Relaxed structures from a DFT study of interstitial O in amorphous In-Ga-Zn oxide (In:Ga:Zn = 3:2:1)

They can include metastable forms and reference structures, such as a clean host or a free molecule. Learned potentials proposed many of the starting structures, and made any amorphous part.

A periodic cell (Ga24In36O103Zn12, charge -2), relaxed in r2SCAN:
175
Lattice="12.9798 0 0 0 12.9798 0 0 0 12.9798" pbc="T T T"
O 2.338 3.325 0.001
O 1.885 6.798 0.044
O 3.655 11.263 0.126
O 4.48 5.033 0.244
In 8.076 3.365 0.427
Ga 10.038 1.173 0.472
In 8.255 7.635 0.457
In 10.953 5.106 0.625
O 0.475 9.293 0.565
O 8.193 1.175 0.703
In 4.557 2.989 0.725
O 4.307 8.611 0.815
O 8.93 5.537 0.996
O 11.188 12.842 1.006
Zn 4.033 0.056 1.09
O 10.168 2.954 1.095
Ga 0.913 3.754 1.118
O 12.04 6.884 1.153
In 9.923 10.948 1.272
Ga 5.737 5.813 1.461
In 0.179 0.461 1.631
Zn 2.886 7.515 1.551
Ga 4.649 10.21 1.633
O 9.415 8.793 1.767
O 0.815 11.483 1.881
O 6.744 4.188 1.951
O 2.407 0.543 2.111
O 5.443 1.557 2.091
O 0.028 2.442 2.064
O 5.358 11.922 2.062
In 7.103 0.232 2.253
O 1.541 4.949 2.429
O 4.281 6.358 2.571
O 6.962 6.853 2.559
In 0.043 9.558 2.644
O 8.4 11.618 2.564
O 3.925 3.505 2.703
O 11.48 4.89 2.787
O 1.56 7.897 2.93
O 3.22 10.413 2.901
O 11.16 10.569 2.897
In 0.043 6.335 2.986
In 8.278 5.282 3.122
O 5.845 9.606 3.116
In 11.187 2.888 3.153
Ga 3.188 5.043 3.316
In 3.368 1.692 3.538
Zn 6.205 2.862 3.527
Ga 10.105 8.332 3.451
Ga 1.766 11.887 3.511
O 10.458 1.002 3.551
O 11.927 8.068 3.806
In 5.636 7.682 3.9
O 0.123 0.047 3.98
In 7.629 10.342 4.037
O 7.502 1.333 4.112
O 9.386 3.843 4.208
O 9.484 6.686 4.196
In 4.637 11.385 4.154
O 0.977 10.415 4.361
In 11.126 12.006 4.405
In 2.498 9.028 4.601
O 3.054 12.763 4.599
O 6.617 4.342 4.813
Zn 10.853 5.324 4.776
O 9.202 9.291 4.766
Ga 9.197 1.327 4.851
O 3.902 7.547 4.899
O 6.459 11.793 4.945
O 4.894 1.878 4.957
O 1.931 2.369 5.003
O 12.886 5.701 5.104
Ga 0.411 1.347 5.245
O 3.132 4.863 5.158
O 12.205 2.761 5.261
O 6.613 8.461 5.607
Zn 12.653 7.648 5.664
O 3.904 10.255 5.742
O 9.592 12.698 5.73
Zn 8.492 7.776 5.935
In 6.363 0.559 6.017
In 1.134 4.179 5.958
In 5.027 3.683 6.145
O 11.687 10.954 6.103
In 8.315 4.099 6.206
O 1.477 8.027 6.215
Zn 3.032 1.08 6.326
O 9.358 2.25 6.464
In 3.39 6.551 6.598
O 10.527 4.835 6.706
O 7.956 6.109 6.79
O 11.076 7.777 6.783
O 1.019 0.592 6.895
O 6.631 2.377 6.937
Ga 5.787 8.643 7.237
O 4.468 12.96 7.226
In 11.251 2.914 7.299
Ga 4.217 11.133 7.296
O 3.638 2.701 7.387
O 5.073 5.324 7.524
O 7.643 12.595 7.543
Ga 9.526 0.162 7.649
O 2.013 5.387 7.611
O 8.566 9.381 7.624
In 10.687 9.726 7.554
In 12.495 12.126 7.61
Zn 1.489 9.252 7.65
O 0.383 3.18 7.801
Ga 10.848 6.269 7.811
O 4.06 8.157 7.762
O 11.352 0.893 7.915
O 5.82 10.392 7.887
Ga 6.764 5.839 8.239
Ga 7.606 10.914 8.213
O 12.861 10.151 8.301
O 2.75 10.648 8.302
O 7.882 4.035 8.44
O 6.568 7.708 8.621
O 10.17 11.588 8.588
Ga 0.828 1.639 8.748
Ga 7.275 2.27 8.658
Zn 4.298 1.096 8.899
In 2.951 3.969 8.898
Zn 0.983 6.388 9.006
O 8.795 1.286 9.107
O 12.142 5.925 9.053
O 9.603 6.634 9.146
O 10.743 3.423 9.445
O 1.592 8.152 9.36
O 0.679 12.761 9.388
O 2.55 1.898 9.552
In 8.308 8.322 9.595
O 5.912 1.69 9.709
O 10.679 9.003 9.695
Ga 2.152 11.667 9.696
In 3.605 8.435 9.771
O 7.896 10.42 10.039
In 9.033 4.842 10.121
O 7.137 5.778 10.152
O 1.431 4.909 10.306
In 12.841 9.505 10.29
O 3.672 12.503 10.271
Ga 9.805 2.095 10.373
O 0.139 2.111 10.549
Zn 10.067 10.862 10.509
O 4.04 4.223 10.601
In 12.4 4.255 10.609
Ga 10.734 7.266 10.719
O 4.779 9.658 10.957
O 1.699 10.427 10.972
In 12.361 0.143 11.178
O 4.302 7.023 11.168
O 11.881 11.144 11.228
O 12.443 7.736 11.305
O 8.754 3.227 11.392
In 5.73 5.091 11.416
O 10.701 5.471 11.429
O 9.106 7.821 11.526
Ga 4.566 11.422 11.465
O 10.55 1.039 11.63
Zn 5.961 1.275 11.574
In 2.224 1.711 11.621
Ga 7.448 10.809 11.838
O 6.205 12.201 11.829
In 2.762 5.344 11.898
Ga 5.312 8.252 12.269
O 9.174 11.145 12.342
O 6.241 3.125 12.353
O 1.018 0.16 12.53
O 4.119 1.255 12.493
O 6.848 9.308 12.736
O 12.727 4.313 12.791
O 6.417 6.692 12.878
Ga 0.232 7.575 12.946
In 1.557 10.982 12.969

A periodic cell (Ga24In36O103Zn12, charge -2), relaxed in HSE06:
175
Lattice="12.9798 0 0 0 12.9798 0 0 0 12.9798" pbc="T T T"
O 1.893 6.806 0.024
In 1.553 10.994 0.001
O 3.642 11.272 0.139
O 4.485 5.026 0.247
In 8.067 3.352 0.412
In 8.287 7.641 0.393
Ga 10.038 1.187 0.462
In 10.959 5.111 0.617
O 0.49 9.303 0.584
O 8.196 1.177 0.701
In 4.563 2.992 0.733
O 4.316 8.628 0.826
O 8.95 5.573 0.983
O 11.177 12.858 1.009
Zn 4.021 0.062 1.109
O 10.146 2.966 1.09
Ga 0.901 3.749 1.119
O 12.065 6.866 1.139
In 9.912 10.961 1.274
Ga 5.746 5.809 1.478
Zn 2.889 7.51 1.548
In 0.166 0.462 1.639
O 9.421 8.794 1.733
Ga 4.627 10.222 1.656
O 6.777 4.188 1.948
O 0.812 11.5 1.882
O 2.402 0.554 2.134
O 5.455 1.569 2.09
O 0.013 2.434 2.056
O 5.349 11.926 2.084
In 7.095 0.241 2.239
O 1.534 4.949 2.417
O 8.369 11.619 2.532
O 4.269 6.346 2.569
O 6.936 6.823 2.614
In 0.036 9.569 2.644
O 3.907 3.493 2.699
O 11.491 4.884 2.772
O 1.553 7.901 2.928
O 3.212 10.422 2.919
O 11.156 10.599 2.891
In 0.045 6.339 2.974
In 11.181 2.896 3.149
In 8.319 5.304 3.075
O 5.828 9.602 3.132
Ga 3.177 5.033 3.313
Ga 10.092 8.336 3.424
Zn 6.221 2.851 3.539
Ga 1.759 11.893 3.516
O 10.468 1.019 3.564
In 3.359 1.697 3.557
O 11.916 8.078 3.777
In 5.617 7.683 3.917
O 0.122 0.053 3.999
In 7.607 10.359 4.001
O 7.504 1.303 4.112
O 9.385 3.878 4.189
O 9.496 6.694 4.177
In 4.618 11.384 4.174
O 0.972 10.413 4.344
In 11.148 12.011 4.417
In 2.48 9.024 4.61
O 3.046 12.762 4.602
O 9.154 9.286 4.714
O 6.602 4.29 4.849
Zn 10.859 5.331 4.769
Ga 9.197 1.317 4.852
O 3.882 7.546 4.901
O 4.88 1.857 4.973
O 1.933 2.37 5.021
O 6.441 11.774 4.957
O 12.895 5.709 5.085
O 3.105 4.866 5.154
Ga 0.413 1.354 5.263
O 12.216 2.772 5.26
Zn 12.652 7.658 5.643
O 6.587 8.416 5.629
O 3.873 10.26 5.748
O 9.617 12.706 5.731
Zn 8.475 7.765 5.899
In 6.36 0.535 6.022
In 1.132 4.19 5.953
O 11.694 10.968 6.117
In 5.047 3.65 6.177
In 8.322 4.106 6.182
O 1.467 8.045 6.221
Zn 3.039 1.078 6.332
O 9.361 2.28 6.432
In 3.411 6.533 6.597
O 10.566 4.842 6.708
O 7.975 6.094 6.778
O 11.085 7.786 6.78
O 1.01 0.597 6.911
O 6.62 2.328 6.953
O 4.466 12.941 7.237
In 11.25 2.916 7.285
Ga 5.801 8.613 7.266
Ga 4.214 11.116 7.306
O 3.647 2.699 7.418
O 5.099 5.327 7.493
O 7.664 12.575 7.535
Ga 9.54 0.145 7.649
O 2.022 5.392 7.618
O 8.586 9.397 7.615
In 10.704 9.729 7.554
In 12.483 12.131 7.632
Zn 1.496 9.244 7.678
O 0.386 3.184 7.792
Ga 10.848 6.28 7.804
O 4.081 8.12 7.788
O 11.351 0.906 7.89
O 5.82 10.372 7.882
Ga 6.786 5.824 8.231
Ga 7.597 10.9 8.201
O 12.87 10.161 8.316
O 2.76 10.643 8.326
O 7.894 4.019 8.417
O 6.62 7.693 8.631
O 10.224 11.596 8.583
Ga 0.823 1.642 8.748
Ga 7.287 2.26 8.656
Zn 4.303 1.104 8.901
In 2.919 3.962 8.908
Zn 0.98 6.388 9.019
O 8.812 1.285 9.095
O 12.113 6.012 9.105
O 9.586 6.611 9.125
O 10.754 3.427 9.441
O 1.612 8.149 9.384
O 0.678 12.766 9.392
O 2.54 1.903 9.57
In 8.359 8.336 9.573
O 5.927 1.678 9.711
O 10.68 8.993 9.668
Ga 2.147 11.667 9.704
In 3.617 8.408 9.785
O 7.915 10.427 10.024
In 9.027 4.835 10.113
O 7.12 5.716 10.143
O 1.408 4.902 10.316
In 12.83 9.528 10.296
O 3.657 12.505 10.292
Ga 9.813 2.1 10.364
O 0.131 2.108 10.543
Zn 10.067 10.863 10.503
In 12.392 4.242 10.624
O 4.022 4.267 10.585
Ga 10.778 7.228 10.666
O 4.747 9.655 10.971
O 1.665 10.456 10.99
In 12.366 0.149 11.18
O 4.326 7.026 11.186
O 11.871 11.163 11.218
O 12.434 7.782 11.323
O 8.758 3.225 11.383
In 5.712 5.105 11.425
O 10.707 5.455 11.421
O 9.138 7.794 11.482
Ga 4.551 11.417 11.476
O 10.562 1.053 11.625
Zn 5.944 1.277 11.574
In 2.219 1.708 11.631
Ga 7.45 10.808 11.821
O 6.195 12.182 11.83
In 2.75 5.327 11.909
Ga 5.318 8.255 12.284
O 9.169 11.136 12.346
O 6.234 3.133 12.355
O 1.007 0.176 12.538
O 4.108 1.27 12.51
O 6.873 9.284 12.686
O 12.711 4.289 12.793
O 6.427 6.692 12.905
Ga 0.243 7.594 12.947
O 2.323 3.329 12.971
